Relaxed crystal structures

Li7Ga2 (P-3m1), relaxed in PBE:
{"group": "P-3m1", "cell": {"a": 4.519, "c": 8.274}, "sites": [["Ga", "2d", "1/3", "2/3", 0.2307], ["Li", "1a", 0, 0, 0], ["Li", "2c", 0, 0, 0.3232], ["Li", "2d", "1/3", "2/3", 0.5685], ["Li", "2d", "1/3", "2/3", 0.8957]]}

Li4Ga (I4/m), relaxed in PBE:
{"group": "I4/m", "cell": {"a": 6.344, "c": 4.133}, "sites": [["Ga", "2a", 0, 0, 0], ["Li", "8h", 0.2119, 0.3934, 0]]}

Li15Ga4 (R-3m), relaxed in PBE:
{"group": "R-3m", "cell": {"a": 4.565, "c": 51.965}, "sites": [["Li", "3a", 0, 0, 0], ["Ga", "6c", 0, 0, 0.0542], ["Li", "6c", 0, 0, 0.1075], ["Li", "6c", 0, 0, 0.1588], ["Li", "6c", 0, 0, 0.2084], ["Li", "6c", 0, 0, 0.2636], ["Li", "6c", 0, 0, 0.3124], ["Li", "6c", 0, 0, 0.3709], ["Li", "6c", 0, 0, 0.4216], ["Ga", "6c", 0, 0, 0.4749]]}

Li5Ga (P-3m1), relaxed in PBE:
{"group": "P-3m1", "cell": {"a": 4.591, "c": 5.57}, "sites": [["Ga", "1a", 0, 0, 0], ["Li", "1b", 0, 0, 0.5], ["Li", "2d", "1/3", "2/3", 0.1712], ["Li", "2d", "1/3", "2/3", 0.7133]]}

Li15Ga4 (P-1), relaxed in PBE:
{"group": "P-1", "cell": {"a": 5.277, "b": 5.233, "c": 11.863, "alpha": 104.42, "beta": 82.47, "gamma": 95.36}, "sites": [["Li", "1a", 0, 0, 0], ["Ga", "2i", 0.2653, 0.3729, 0.1494], ["Ga", "2i", 0.5049, 0.7382, 0.3075], ["Li", "2i", 0.7566, 0.0892, 0.4704], ["Li", "2i", 0.0395, 0.4358, 0.646], ["Li", "2i", 0.3325, 0.8144, 0.7761], ["Li", "2i", 0.5598, 0.1956, 0.9378], ["Li", "2i", 0.8204, 0.5497, 0.1032], ["Li", "2i", 0.098, 0.9513, 0.2492], ["Li", "2i", 0.3493, 0.3338, 0.417]]}

Li11Ga3 (P2/m), relaxed in PBE:
{"group": "P2/m", "cell": {"a": 5.208, "b": 4.606, "c": 9.692, "beta": 96.36}, "sites": [["Ga", "1a", 0, 0, 0], ["Ga", "2n", 0.4281, 0.5, 0.3641], ["Li", "1f", 0, 0.5, 0.5], ["Li", "2m", 0.1626, 0, 0.2775], ["Li", "2m", 0.3034, 0, 0.5683], ["Li", "2m", 0.4281, 0, 0.8605], ["Li", "2n", 0.1475, 0.5, 0.7876], ["Li", "2n", 0.2686, 0.5, 0.0841]]}

Li11Ga3 (R3m), relaxed in PBE:
{"group": "R3m", "cell": {"a": 4.548, "c": 38.477}, "sites": [["Ga", "3a", 0, 0, 0], ["Ga", "3a", 0, 0, 0.0685], ["Li", "3a", 0, 0, 0.1412], ["Li", "3a", 0, 0, 0.2103], ["Li", "3a", 0, 0, 0.2907], ["Li", "3a", 0, 0, 0.3583], ["Li", "3a", 0, 0, 0.4247], ["Li", "3a", 0, 0, 0.4985], ["Li", "3a", 0, 0, 0.5643], ["Li", "3a", 0, 0, 0.6424], ["Li", "3a", 0, 0, 0.7104], ["Li", "3a", 0, 0, 0.7804], ["Ga", "3a", 0, 0, 0.8532], ["Li", "3a", 0, 0, 0.9269]]}
